Relaxed structures from a DFT study of N on O's site in amorphous In-Ga-Zn oxide (In:Ga:Zn = 1:1:4)

They can include metastable forms and reference structures, such as a clean host or a free molecule. Learned potentials proposed many of the starting structures, and made any amorphous part.

A periodic cell (Ga12In12NO83Zn48, charge +1), relaxed in r2SCAN:
156
Lattice="12.5209 0 0 0 12.5209 0 0 0 12.5209" pbc="T T T"
O 5.888 4.435 0.058
Zn 11.176 2.059 0.298
Ga 7.375 7.634 0.344
Zn 11.886 7.929 0.279
Zn 7.695 10.587 0.295
O 3.029 3.672 0.478
O 8.668 8.951 0.452
In 9.813 5.253 0.62
O 5.319 1.158 0.683
O 5.794 8.514 0.656
Ga 3.681 1.959 0.882
O 8.367 3.763 0.878
In 2.036 9.408 0.952
O 0.364 2.666 1.144
O 0.725 5.426 1.203
In 1.098 0.5 1.347
O 8.176 6.456 1.567
In 6.607 4.757 2.004
O 12.462 8.478 2.007
O 1.924 11.174 2.018
O 10.967 11.223 1.991
In 9.279 12.451 2.045
Zn 6.282 0.372 2.132
O 10.396 1.732 2.064
O 7.442 11.27 2.069
Ga 12.408 4.158 2.237
O 2.954 8.046 2.202
Zn 1.539 6.751 2.308
O 2.824 1.329 2.415
O 10.706 4.848 2.522
Zn 8.836 2.844 2.57
In 4.97 8.385 2.594
Ga 11.37 9.688 2.833
O 7.863 1.188 3.004
O 5.447 6.31 2.984
Zn 8.662 7.674 3.013
O 4.997 3.557 3.146
Zn 3.34 11.752 3.225
O 0.36 0.563 3.548
O 6.878 8.525 3.532
O 7.936 4.231 3.625
Zn 7.842 10.166 3.612
O 4.992 0.26 3.656
O 9.744 9.202 3.684
Zn 11.346 1.742 3.845
Zn 1.77 2.043 3.832
O 0.277 3.293 3.848
Zn 4.226 5.163 4.002
O 4.457 10.032 4.138
Ga 4.848 2.047 4.171
Zn 9.65 5.163 4.155
N 1.187 6.24 4.176
O 12.308 9.945 4.449
Zn 6.62 6.903 4.624
O 8.649 6.722 4.75
Ga 0.56 11.63 4.684
O 2.558 5.808 4.802
Zn 8.22 0.941 4.924
Zn 0.562 8.011 4.888
O 9.883 2.02 5
Zn 5.655 11.417 4.976
O 3.225 2.301 5.13
O 7.604 11.385 5.051
O 2.38 11.582 5.061
O 6.312 2.161 5.338
Zn 6.907 4.017 5.269
In 0.346 4.691 5.409
Zn 10.475 9.244 5.504
Zn 3.156 9.728 5.526
O 5.544 5.47 5.604
O 10.82 4.908 5.813
O 1.905 8.519 6.205
O 12.286 12.256 6.217
O 11.613 7.932 6.309
Zn 9.758 3.315 6.407
Zn 8.365 6.384 6.637
Zn 2.547 6.631 6.58
O 8.108 4.441 6.722
Zn 3.179 12.327 6.667
O 5.141 12.463 6.693
Ga 2.672 2.747 6.803
O 0.796 3.075 6.788
O 8.079 0.649 6.944
Zn 8.098 11.164 6.926
Ga 6.336 1.326 7.01
O 6.821 7.581 6.973
O 9.973 10.31 7.135
O 0.857 5.829 7.228
Zn 0.288 1.287 7.338
Ga 5.542 6.269 7.296
In 11.227 6.216 7.508
O 3.991 7.116 7.625
Ga 11.472 11.376 7.639
Zn 0.641 8.447 7.75
O 3.454 10.544 7.742
O 2.407 1.18 7.789
O 3.151 4.088 7.912
O 6.753 10.608 8.194
Zn 9.495 0.908 8.305
O 6.152 2.546 8.299
O 9.617 2.782 8.269
O 9.327 6.795 8.252
Zn 7.729 3.654 8.504
Zn 10.076 8.723 8.527
O 0.073 10.228 8.473
Zn 5.066 11.504 8.547
O 11.524 0.484 8.578
Zn 3.769 8.716 8.646
Zn 6.88 8.678 8.564
In 1.17 4.376 8.812
Zn 4.851 3.848 8.896
O 6.063 5.429 8.869
Zn 1.901 10.802 8.877
O 11.57 4.832 9.061
O 11.722 7.747 9.165
O 1.964 8.581 9.389
O 9.055 12.119 9.611
O 8.594 9.042 9.709
Zn 8.32 6.183 9.784
O 5.327 8.6 9.81
Zn 7.723 10.812 9.918
In 2.825 1.532 10.029
O 4.428 0.036 10.066
In 10.371 3.505 10.1
O 1.591 12.204 10.1
O 0.993 2.682 10.207
O 8.427 4.31 10.281
Zn 0.219 9.121 10.348
Zn 12.394 0.692 10.434
Zn 5.543 6.704 10.415
O 4.121 3.141 10.51
Zn 11.817 6.216 10.521
O 1.164 5.539 10.617
Zn 2.325 7.153 10.85
O 10.494 1.65 11.013
Ga 8.944 0.644 11.108
O 7.403 1.587 11.174
O 3.912 6.143 11.194
O 7.304 6.869 11.214
Zn 9.605 8.627 11.322
Zn 5.819 0.49 11.397
O 6.492 11.054 11.4
Zn 3.036 11.742 11.459
Zn 5.197 9.522 11.572
O 11.307 9.58 11.577
Zn 7.329 3.412 11.755
Ga 4.221 4.455 11.841
O 10.544 6.843 11.888
O 11.228 4.103 11.982
O 1.139 8.207 11.999
In 1.05 3.981 12.094
O 3.446 10.07 12.086
O 2.61 0.96 12.23
O 12.228 0.22 12.363
Zn 11.082 11.203 12.504
O 9.214 11.993 12.501

A periodic cell (Ga12In12NO83Zn48, charge +1), relaxed in HSE06:
156
Lattice="12.5209 0 0 0 12.5209 0 0 0 12.5209" pbc="T T T"
Zn 11.082 11.206 -0.001
O 5.886 4.425 0.075
Zn 11.187 2.062 0.297
Ga 7.372 7.631 0.332
Zn 11.889 7.954 0.295
Zn 7.699 10.593 0.303
O 8.654 8.949 0.434
O 3.032 3.66 0.464
In 9.827 5.262 0.63
O 5.308 1.143 0.687
O 5.795 8.511 0.656
Ga 3.677 1.951 0.878
O 8.378 3.788 0.871
In 2.098 9.412 0.927
O 0.365 2.672 1.136
O 0.743 5.419 1.214
In 1.109 0.496 1.336
O 8.175 6.463 1.558
In 6.612 4.771 2.002
O 1.936 11.168 1.98
O 10.941 11.202 2.002
In 9.28 12.452 2.036
Zn 6.28 0.372 2.143
O 10.391 1.726 2.055
O 12.414 8.425 2.059
O 7.455 11.276 2.073
Ga 12.414 4.161 2.232
O 2.959 8.053 2.195
Zn 1.493 6.786 2.33
O 2.808 1.329 2.402
Zn 8.822 2.837 2.543
O 10.713 4.851 2.518
In 4.971 8.371 2.585
Ga 11.354 9.677 2.848
O 7.875 1.179 2.997
O 5.455 6.313 2.975
Zn 8.644 7.676 3.019
O 5 3.559 3.157
Zn 3.33 11.734 3.23
O 0.358 0.551 3.544
O 6.862 8.533 3.532
O 7.932 4.224 3.608
Zn 7.842 10.167 3.617
O 4.977 0.27 3.654
O 9.732 9.201 3.701
Zn 11.345 1.75 3.826
Zn 1.762 2.04 3.825
O 0.272 3.297 3.842
Zn 4.234 5.168 3.997
Zn 9.644 5.157 4.148
O 4.446 10.031 4.134
Ga 4.838 2.053 4.176
N 1.219 6.218 4.205
O 12.293 9.953 4.456
Zn 6.616 6.914 4.629
O 8.636 6.709 4.741
Ga 0.549 11.632 4.692
O 2.57 5.85 4.786
Zn 8.227 0.945 4.922
Zn 0.546 7.989 4.911
O 9.896 2.007 5.008
Zn 5.642 11.426 4.971
O 3.215 2.308 5.131
O 7.589 11.388 5.051
O 2.367 11.576 5.062
O 6.303 2.16 5.335
Zn 6.902 4.016 5.254
In 0.329 4.688 5.407
Zn 10.488 9.258 5.513
Zn 3.141 9.726 5.523
O 5.552 5.479 5.602
O 10.821 4.917 5.819
O 1.892 8.516 6.214
O 12.295 12.247 6.231
O 11.6 7.924 6.328
Zn 9.766 3.312 6.407
Zn 8.368 6.366 6.633
Zn 2.538 6.626 6.58
O 8.108 4.427 6.708
Zn 3.177 12.329 6.667
O 5.138 12.469 6.696
Ga 2.652 2.748 6.799
O 0.785 3.073 6.773
O 8.075 0.655 6.945
Zn 8.092 11.174 6.92
Ga 6.336 1.328 7.001
O 6.833 7.575 6.976
O 9.979 10.321 7.139
O 0.854 5.812 7.231
Zn 0.292 1.283 7.345
Ga 5.544 6.278 7.288
In 11.238 6.205 7.523
O 3.997 7.13 7.596
Ga 11.478 11.375 7.649
O 3.449 10.552 7.749
O 2.401 1.185 7.784
Zn 0.635 8.448 7.762
O 3.132 4.077 7.916
O 9.339 6.779 8.243
O 6.758 10.615 8.198
Zn 9.497 0.912 8.305
O 6.15 2.545 8.286
O 9.629 2.784 8.273
Zn 7.737 3.635 8.488
Zn 10.079 8.707 8.513
O 0.066 10.225 8.488
Zn 5.064 11.508 8.543
O 11.526 0.478 8.581
Zn 3.759 8.71 8.639
Zn 6.877 8.687 8.56
In 1.169 4.375 8.821
Zn 4.848 3.844 8.886
O 6.046 5.436 8.858
Zn 1.894 10.797 8.885
O 11.574 4.82 9.067
O 11.722 7.732 9.176
O 1.962 8.581 9.401
O 9.051 12.138 9.619
O 8.609 9.034 9.703
Zn 8.309 6.176 9.775
O 5.323 8.599 9.799
Zn 7.744 10.807 9.911
In 2.832 1.541 10.032
O 4.436 0.055 10.063
In 10.366 3.508 10.103
O 1.605 12.218 10.092
O 1.012 2.69 10.209
O 8.428 4.305 10.263
Zn 12.41 0.699 10.438
Zn 5.531 6.705 10.403
Zn 0.212 9.104 10.356
O 4.124 3.146 10.506
Zn 11.81 6.193 10.537
O 1.164 5.527 10.624
Zn 2.315 7.142 10.868
O 10.496 1.663 11.015
Ga 8.951 0.652 11.115
O 7.416 1.593 11.194
O 3.913 6.137 11.207
O 7.296 6.87 11.204
Zn 9.615 8.622 11.325
Zn 5.833 0.494 11.4
O 6.511 11.056 11.394
Zn 3.057 11.759 11.442
Zn 5.218 9.527 11.563
O 11.313 9.58 11.594
Zn 7.34 3.425 11.757
Ga 4.228 4.45 11.844
O 10.553 6.843 11.907
O 11.227 4.12 11.972
O 1.148 8.22 12.025
In 1.058 3.986 12.104
O 3.463 10.082 12.056
O 2.609 0.961 12.226
O 12.235 0.218 12.37
O 9.22 12.002 12.503

A periodic cell (Ga12In12O84Zn48), relaxed in r2SCAN:
156
Lattice="12.5209 0 0 0 12.5209 0 0 0 12.5209" pbc="T T T"
O 5.917 4.501 0.08
Zn 11.88 8.044 0.215
Zn 7.744 10.638 0.246
Zn 11.214 2.08 0.291
Ga 7.376 7.671 0.343
O 8.675 8.982 0.393
O 3.057 3.683 0.452
O 5.358 1.175 0.635
In 9.806 5.289 0.602
O 5.761 8.49 0.665
Ga 3.712 1.962 0.821
O 8.373 3.789 0.872
In 2.067 9.441 0.925
O 0.387 2.695 1.138
In 1.162 0.53 1.322
O 0.779 5.456 1.264
O 8.162 6.489 1.571
O 12.473 8.602 1.936
O 10.981 11.276 1.95
In 6.602 4.775 2.043
O 1.959 11.198 2.015
O 7.474 11.293 2.031
In 9.3 12.496 2.024
Zn 6.308 0.385 2.085
O 10.432 1.761 2.055
Ga 12.407 4.191 2.23
O 2.899 8.07 2.236
O 2.877 1.385 2.381
Zn 1.353 6.903 2.397
O 10.676 4.804 2.49
Zn 8.888 2.895 2.562
In 4.927 8.342 2.625
Ga 11.371 9.757 2.816
O 7.882 1.225 2.975
Zn 8.679 7.688 3.015
O 5.048 3.516 3.147
O 5.366 6.274 3.093
Zn 3.387 11.642 3.241
O 0.411 0.626 3.515
O 6.871 8.516 3.508
O 5.031 0.205 3.614
O 7.979 4.272 3.625
O 9.739 9.248 3.647
Zn 7.812 10.178 3.569
Zn 11.402 1.8 3.832
Zn 1.833 2.125 3.785
O 0.339 3.369 3.842
Ga 4.9 1.989 4.125
O 0.548 6.528 4.098
Zn 4.29 5.023 4.197
Zn 9.728 5.207 4.163
O 4.453 10.008 4.18
O 12.253 10.068 4.454
Zn 6.649 6.914 4.643
O 8.691 6.752 4.746
Ga 0.602 11.714 4.673
Zn 8.252 0.971 4.897
O 9.921 2.046 4.973
Zn 0.363 8.183 4.986
Zn 5.68 11.377 4.974
O 7.632 11.389 5.032
O 2.414 11.606 5.063
O 3.292 2.072 5.179
O 6.362 2.148 5.303
Zn 7.018 3.985 5.288
In 0.492 4.857 5.34
O 2.739 4.824 5.365
Zn 10.382 9.351 5.49
O 5.696 5.445 5.662
Zn 3.179 9.796 5.701
O 10.918 4.931 5.782
O 1.913 8.424 6.116
O 12.392 12.371 6.219
Zn 3.237 0.283 6.36
Zn 9.893 3.335 6.396
Zn 2.614 6.535 6.438
O 11.438 8.06 6.435
Ga 2.722 3.193 6.6
Zn 8.408 6.398 6.631
O 5.159 12.493 6.645
O 8.222 4.444 6.722
O 0.812 3.239 6.816
O 8.128 0.689 6.925
Zn 8.137 11.213 6.92
Ga 6.376 1.337 6.989
O 6.883 7.618 6.96
O 10.018 10.452 7.114
O 0.862 6.01 7.276
Ga 5.602 6.311 7.31
Zn 0.453 1.392 7.372
O 4.046 7.193 7.445
In 11.224 6.219 7.491
Ga 11.583 11.431 7.604
O 2.487 1.424 7.717
O 3.51 10.45 7.669
Zn 0.762 8.302 7.786
O 3.185 4.149 8.093
O 6.199 2.599 8.239
O 6.762 10.65 8.154
Zn 9.595 0.912 8.269
O 9.708 2.788 8.258
O 9.341 6.791 8.268
Zn 10.152 8.741 8.439
O 0.179 10.219 8.373
Zn 5.028 11.51 8.437
Zn 7.827 3.607 8.474
Zn 6.918 8.72 8.55
O 11.619 0.527 8.57
Zn 3.792 8.68 8.634
Zn 1.96 10.933 8.672
In 1.169 4.425 8.809
Zn 4.929 3.884 8.934
O 6.114 5.502 8.897
O 11.582 4.87 9.068
O 11.747 7.777 9.195
O 2.01 8.506 9.385
O 8.65 9.101 9.622
O 9.072 12.17 9.588
Zn 8.259 6.156 9.734
O 5.358 8.618 9.799
In 2.894 1.611 9.904
Zn 7.741 10.855 9.87
O 4.461 0.059 9.983
O 1.655 12.262 9.975
In 10.406 3.537 10.109
O 1.03 2.711 10.221
O 8.44 4.297 10.267
Zn 0.273 9.183 10.287
Zn 12.485 0.766 10.419
Zn 11.822 6.264 10.524
Zn 5.56 6.752 10.458
O 4.285 3.095 10.559
O 1.158 5.56 10.643
Zn 2.328 7.155 10.854
O 10.522 1.684 11.016
Ga 8.963 0.693 11.081
O 7.416 1.622 11.141
O 3.923 6.138 11.171
O 7.341 6.914 11.206
Zn 9.607 8.647 11.249
Zn 5.828 0.522 11.331
Zn 3.053 11.773 11.347
O 6.517 11.075 11.367
O 11.313 9.641 11.5
Zn 5.217 9.554 11.57
Zn 7.33 3.433 11.763
Ga 4.261 4.465 11.838
O 10.549 6.89 11.898
O 11.245 4.146 11.99
O 1.154 8.268 11.97
In 1.079 4.023 12.114
O 3.472 10.131 12.067
O 2.637 0.97 12.176
O 12.29 0.241 12.331
Zn 11.108 11.25 12.459
O 9.238 12.044 12.476

A periodic cell (Ga12In12NO83Zn48, net moment 1 μB), relaxed in r2SCAN:
156
Lattice="12.5209 0 0 0 12.5209 0 0 0 12.5209" pbc="T T T"
O 5.936 4.484 0.13
Zn 11.931 8.065 0.153
Zn 7.721 10.621 0.219
Zn 11.192 2.06 0.281
Ga 7.438 7.671 0.311
O 8.717 8.997 0.305
O 3.035 3.644 0.44
O 5.289 1.105 0.622
In 9.868 5.299 0.61
O 5.828 8.481 0.673
Ga 3.657 1.908 0.769
O 8.416 3.811 0.89
In 2.112 9.437 0.996
O 0.386 2.666 1.144
O 0.787 5.431 1.236
In 1.11 0.494 1.32
O 8.212 6.506 1.565
O 12.451 8.584 1.918
O 10.409 1.746 2.049
O 7.442 11.275 2.007
O 10.948 11.257 1.954
In 9.269 12.489 2.004
Zn 6.261 0.353 2.074
In 6.649 4.803 2.053
O 1.9 11.183 2.068
Ga 12.433 4.165 2.228
O 2.941 8.021 2.249
O 2.845 1.343 2.345
Zn 1.361 6.884 2.379
O 10.729 4.852 2.519
Zn 8.88 2.876 2.587
In 4.957 8.344 2.614
Ga 11.362 9.736 2.81
O 7.834 1.214 2.949
Zn 8.655 7.675 3.039
O 5.418 6.286 3.1
O 5.045 3.515 3.179
Zn 3.342 11.637 3.274
O 0.383 0.616 3.473
O 4.996 0.206 3.629
O 7.981 4.273 3.636
O 6.86 8.534 3.553
O 9.704 9.246 3.616
Zn 7.803 10.197 3.56
Zn 11.376 1.764 3.837
Zn 1.816 2.065 3.765
O 0.349 3.334 3.847
Ga 4.914 1.983 4.137
N 0.623 6.559 4.128
Zn 4.335 5.057 4.172
Zn 9.718 5.196 4.177
O 4.4 10.022 4.203
O 12.218 10.065 4.459
Zn 6.642 6.955 4.714
Ga 0.532 11.724 4.667
O 8.683 6.748 4.773
Zn 8.223 0.959 4.875
O 9.847 2.112 4.886
Zn 0.325 8.208 5.047
Zn 5.638 11.369 4.99
O 7.585 11.402 5.023
O 2.336 11.637 5.1
O 3.281 2.051 5.227
O 6.359 2.145 5.325
Zn 7.006 3.987 5.291
In 0.43 4.816 5.342
O 2.786 4.903 5.365
Zn 10.296 9.299 5.461
O 5.68 5.439 5.683
Zn 3.132 9.834 5.746
O 10.887 4.905 5.814
O 12.13 12.504 6.057
O 1.889 8.421 6.172
Zn 3.208 0.321 6.39
Zn 9.856 3.305 6.39
Ga 2.772 3.37 6.444
O 11.343 8.023 6.393
Zn 2.556 6.602 6.482
O 8.197 4.417 6.739
Zn 8.407 6.367 6.657
O 5.125 12.516 6.665
O 0.915 3.117 6.766
O 8.149 0.677 6.909
Zn 8.108 11.203 6.909
Ga 6.396 1.313 7.001
O 6.847 7.596 6.955
O 9.959 10.421 7.078
Zn 0.394 1.329 7.337
O 0.891 5.84 7.272
Ga 5.58 6.287 7.339
In 11.254 6.226 7.509
Ga 11.528 11.419 7.455
O 3.981 7.05 7.614
O 3.522 10.401 7.677
Zn 0.768 8.42 7.904
O 2.198 0.719 8.005
O 0.32 10.317 7.962
O 6.736 10.634 8.142
O 9.747 2.759 8.249
O 3.197 3.632 8.192
Zn 9.607 0.885 8.287
O 6.252 2.525 8.298
O 9.337 6.751 8.281
Zn 10.162 8.725 8.401
Zn 4.998 11.48 8.432
Zn 7.861 3.572 8.491
Zn 1.938 11.269 8.483
O 11.616 0.427 8.579
Zn 6.907 8.705 8.551
Zn 3.753 8.684 8.665
In 1.144 4.308 8.801
O 6.116 5.463 8.909
Zn 5.015 3.838 8.987
O 11.59 4.845 9.077
O 11.771 7.776 9.088
O 2.01 8.455 9.458
O 8.658 9.085 9.592
O 9.019 12.17 9.589
Zn 8.302 6.13 9.764
O 5.356 8.595 9.811
In 2.95 1.7 9.895
Zn 7.731 10.823 9.856
O 4.356 0.041 9.977
In 10.423 3.514 10.12
O 1.037 2.622 10.196
O 8.451 4.259 10.279
O 1.323 11.494 10.327
Zn 12.456 0.512 10.425
Zn 11.898 6.339 10.448
Zn 5.56 6.728 10.46
Zn 0.662 9.595 10.488
O 4.38 3.08 10.628
O 1.184 5.497 10.612
Zn 2.331 7.104 10.868
O 10.486 1.654 11.002
Ga 8.924 0.684 11.086
O 7.374 1.603 11.195
O 3.939 6.113 11.21
O 7.342 6.863 11.207
Zn 9.698 8.668 11.187
Zn 5.786 0.487 11.322
O 6.494 11.07 11.334
O 11.404 9.653 11.446
Zn 3.007 11.706 11.351
Zn 5.224 9.522 11.581
Zn 7.351 3.423 11.797
O 10.605 6.878 11.85
Ga 4.281 4.457 11.898
O 11.258 4.09 12.012
O 1.244 8.279 12.022
O 2.573 0.955 12.078
In 1.055 3.989 12.106
O 3.584 10.187 12.254
O 12.216 0.243 12.363
Zn 11.072 11.204 12.473
O 9.217 12.019 12.466

A periodic cell (Ga12In12NO83Zn48, net moment 1 μB), relaxed in HSE06:
156
Lattice="12.5209 0 0 0 12.5209 0 0 0 12.5209" pbc="T T T"
O 5.931 4.461 0.145
Zn 11.934 8.089 0.162
Zn 7.733 10.623 0.223
Zn 11.201 2.068 0.279
Ga 7.449 7.666 0.289
O 8.714 8.994 0.264
O 3.037 3.637 0.423
O 5.276 1.092 0.628
In 9.886 5.308 0.613
O 5.843 8.473 0.668
Ga 3.654 1.908 0.771
O 8.43 3.838 0.874
In 2.157 9.442 0.994
O 0.383 2.68 1.141
O 0.81 5.429 1.25
In 1.12 0.496 1.322
O 8.218 6.515 1.552
O 12.423 8.569 1.943
O 10.399 1.742 2.039
In 6.656 4.818 2.043
O 1.918 11.186 2.042
O 10.923 11.247 1.965
O 7.452 11.278 2.004
In 9.266 12.491 1.992
Zn 6.254 0.347 2.084
Ga 12.44 4.175 2.228
O 2.824 1.361 2.335
O 2.951 8.035 2.259
Zn 1.334 6.915 2.386
O 10.739 4.864 2.511
Zn 8.859 2.866 2.55
In 4.968 8.316 2.59
Ga 11.346 9.732 2.819
O 7.842 1.202 2.939
Zn 8.639 7.674 3.044
O 5.423 6.279 3.083
O 5.043 3.508 3.186
Zn 3.335 11.598 3.298
O 0.379 0.606 3.474
O 6.84 8.537 3.549
O 4.978 0.211 3.628
O 7.974 4.261 3.611
O 9.69 9.247 3.62
Zn 7.793 10.197 3.557
Zn 11.371 1.775 3.813
Zn 1.805 2.061 3.768
O 0.343 3.341 3.844
Ga 4.9 1.982 4.144
Zn 4.335 5.052 4.161
Zn 9.713 5.183 4.167
N 0.609 6.561 4.151
O 4.391 10.02 4.224
O 12.197 10.073 4.466
Zn 6.637 6.965 4.719
Ga 0.521 11.727 4.678
O 8.664 6.723 4.755
Zn 8.226 0.965 4.871
O 9.858 2.095 4.896
Zn 5.625 11.379 4.997
O 7.572 11.403 5.019
Zn 0.29 8.207 5.098
O 2.321 11.632 5.111
O 3.271 2.057 5.233
O 6.349 2.143 5.32
Zn 6.996 3.988 5.268
In 0.418 4.811 5.342
O 2.774 4.909 5.35
Zn 10.297 9.344 5.459
O 5.675 5.444 5.672
O 10.887 4.908 5.817
Zn 3.12 9.825 5.766
O 12.149 12.497 6.081
O 1.862 8.422 6.201
Zn 3.203 0.327 6.393
Zn 9.858 3.301 6.388
Ga 2.753 3.386 6.433
O 11.275 8.022 6.414
Zn 2.541 6.598 6.483
Zn 8.415 6.346 6.647
O 5.121 0.005 6.673
O 8.189 4.397 6.717
O 0.908 3.116 6.759
O 8.141 0.685 6.907
O 6.859 7.583 6.947
Zn 8.103 11.218 6.901
Ga 6.394 1.319 6.992
O 9.964 10.459 7.067
O 0.884 5.819 7.271
Ga 5.577 6.294 7.323
Zn 0.404 1.329 7.354
In 11.265 6.207 7.52
Ga 11.536 11.423 7.475
O 3.99 7.082 7.566
O 3.517 10.406 7.691
Zn 0.778 8.421 7.947
O 2.208 0.725 8.02
O 0.306 10.314 8.006
O 6.741 10.637 8.141
O 3.182 3.666 8.169
Zn 9.607 0.889 8.288
O 6.25 2.524 8.29
O 9.751 2.76 8.252
O 9.346 6.712 8.272
Zn 10.175 8.693 8.35
Zn 4.999 11.483 8.432
Zn 7.865 3.562 8.473
Zn 6.91 8.709 8.535
Zn 1.933 11.277 8.493
O 11.62 0.427 8.591
Zn 3.75 8.679 8.665
In 1.151 4.302 8.809
O 6.088 5.466 8.889
Zn 5.001 3.83 8.962
O 11.603 4.82 9.079
O 11.775 7.74 9.082
O 2.022 8.451 9.489
O 8.687 9.073 9.558
O 9.012 12.189 9.594
Zn 8.305 6.12 9.76
O 5.362 8.591 9.799
Zn 7.758 10.81 9.841
In 2.957 1.696 9.92
O 4.362 0.049 9.985
In 10.418 3.513 10.12
O 1.06 2.623 10.196
O 8.454 4.25 10.261
O 1.338 11.499 10.341
Zn 12.475 0.514 10.436
Zn 5.554 6.725 10.441
Zn 11.896 6.313 10.454
Zn 0.684 9.608 10.514
O 4.364 3.098 10.611
O 1.191 5.484 10.619
Zn 2.327 7.095 10.899
O 10.481 1.667 11.009
Ga 8.927 0.689 11.091
O 7.381 1.601 11.221
O 3.948 6.118 11.234
O 7.337 6.854 11.194
Zn 9.721 8.673 11.165
Zn 5.801 0.478 11.334
O 6.52 11.062 11.323
Zn 3.025 11.711 11.355
O 11.418 9.662 11.456
Zn 5.246 9.523 11.573
Zn 7.362 3.431 11.793
Ga 4.286 4.457 11.897
O 10.622 6.878 11.861
O 11.262 4.106 12
O 2.577 0.955 12.081
In 1.06 3.997 12.116
O 1.256 8.293 12.054
O 3.604 10.187 12.247
O 12.227 0.247 12.377
Zn 11.076 11.212 12.488
O 9.225 12.026 12.466

A periodic cell (Ga12In12NO83Zn48, charge -1), relaxed in r2SCAN:
156
Lattice="12.5209 0 0 0 12.5209 0 0 0 12.5209" pbc="T T T"
O 5.894 4.489 0.172
Zn 11.974 7.976 0.215
Zn 7.685 10.63 0.245
Zn 11.25 2.074 0.315
Ga 7.375 7.713 0.309
O 8.689 9 0.326
O 3.02 3.659 0.507
O 5.271 1.077 0.612
In 9.77 5.308 0.61
Ga 3.635 1.884 0.711
O 5.812 8.573 0.708
O 8.353 3.823 0.985
In 2.07 9.43 0.952
In 1.097 0.367 1.115
O 0.542 2.456 1.053
O 0.755 5.713 1.319
O 8.076 6.509 1.539
O 0.022 8.721 1.87
O 10.902 11.269 1.946
In 9.267 0.025 1.989
O 10.353 1.834 2.024
O 1.977 11.225 1.987
O 7.452 11.286 2.035
Zn 6.265 0.363 2.072
In 6.607 4.866 2.109
O 3.079 8.127 2.19
O 2.88 1.42 2.361
O 10.468 5.511 2.594
Zn 8.827 2.921 2.705
Zn 1.737 6.977 2.68
In 5.052 8.453 2.702
Ga 12.259 5.321 2.791
Ga 11.418 9.789 2.839
O 7.82 1.242 2.949
Zn 1.409 2.483 2.902
Zn 8.731 7.593 2.982
O 5.402 6.361 3.187
Zn 3.252 12.036 3.199
O 0.342 0.678 3.334
O 5.139 3.575 3.275
Zn 7.954 10.19 3.546
O 5.03 0.234 3.636
O 7 8.523 3.563
O 9.783 9.158 3.568
O 0.096 3.612 3.674
O 8.005 4.413 3.728
Zn 11.369 1.872 3.758
N 0.568 6.433 4.092
Ga 4.958 2.013 4.195
Zn 4.367 5.098 4.263
O 4.54 9.899 4.303
Zn 9.66 5.297 4.388
O 12.4 10.084 4.377
Ga 0.575 11.806 4.55
O 9.824 2.166 4.847
Zn 6.672 7.087 4.84
Zn 8.248 0.93 4.879
Zn 0.339 8.178 4.94
O 8.812 7.01 5.003
Zn 5.677 11.333 4.952
O 7.637 11.399 4.995
O 2.388 11.654 5.002
O 6.474 2.11 5.333
Zn 7.001 3.974 5.337
O 3.529 2.035 5.4
In 0.513 4.765 5.453
O 2.847 4.856 5.462
Zn 10.011 8.714 5.467
O 5.748 5.478 5.723
Zn 3.13 9.813 5.671
O 10.911 4.873 5.882
O 12.115 12.499 5.952
O 1.919 8.365 6.092
Zn 3.276 0.295 6.324
Zn 9.873 3.257 6.431
O 11.47 7.934 6.379
Ga 2.819 3.285 6.494
Zn 2.549 6.579 6.504
O 5.204 12.456 6.65
O 0.944 3.052 6.742
O 8.212 4.388 6.787
Zn 8.337 6.307 6.805
O 8.203 0.621 6.923
Zn 8.138 11.138 6.882
Ga 6.447 1.266 7.007
O 6.815 7.578 7.028
O 9.932 10.239 7.014
Zn 0.404 1.248 7.315
Ga 11.498 11.312 7.255
O 0.916 5.777 7.373
Ga 5.552 6.247 7.401
In 11.273 6.205 7.559
O 3.53 10.351 7.636
O 3.95 6.971 7.696
Zn 0.749 8.398 7.817
O 0.326 10.28 7.81
O 2.219 0.633 7.918
O 6.765 10.606 8.147
Zn 9.651 0.839 8.286
O 6.275 2.487 8.304
O 9.748 2.738 8.299
O 3.179 3.536 8.277
O 9.357 6.75 8.35
Zn 1.914 11.216 8.39
Zn 5.003 11.433 8.384
O 11.572 0.29 8.47
Zn 10.161 8.75 8.47
Zn 7.873 3.54 8.559
Zn 6.903 8.7 8.617
Zn 3.726 8.663 8.653
In 1.115 4.204 8.871
O 6.105 5.389 8.943
Zn 5.015 3.754 9.043
O 11.582 4.843 9.144
O 11.769 7.786 9.114
O 1.972 8.38 9.397
O 8.988 12.191 9.623
O 8.645 9.078 9.652
In 2.92 1.657 9.813
O 5.325 8.569 9.821
O 4.368 0.026 9.919
O 0.918 2.357 9.943
Zn 8.351 6.139 9.853
Zn 7.725 10.833 9.874
In 10.436 3.509 10.179
O 1.308 11.417 10.239
Zn 12.46 0.486 10.313
O 8.465 4.266 10.355
Zn 5.532 6.696 10.448
Zn 11.922 6.351 10.475
Zn 0.642 9.53 10.465
O 4.35 3.01 10.689
O 1.162 5.377 10.716
Zn 2.304 7.047 10.819
Ga 8.899 0.709 11.107
O 10.451 1.679 11.055
O 7.341 1.625 11.213
O 3.913 6.072 11.189
O 7.295 6.873 11.219
Zn 9.704 8.65 11.238
Zn 3.004 11.657 11.218
Zn 5.76 0.487 11.3
O 6.468 11.068 11.341
O 11.403 9.592 11.467
Zn 5.194 9.525 11.576
Zn 7.314 3.415 11.874
Ga 4.248 4.433 11.911
O 10.592 6.855 11.87
O 2.597 0.894 12.018
O 1.237 8.224 11.97
O 11.24 4.088 12.134
O 3.506 10.135 12.145
O 12.154 0.145 12.228
In 0.961 4.162 12.45
Zn 10.999 11.146 12.457
O 9.17 12.023 12.472
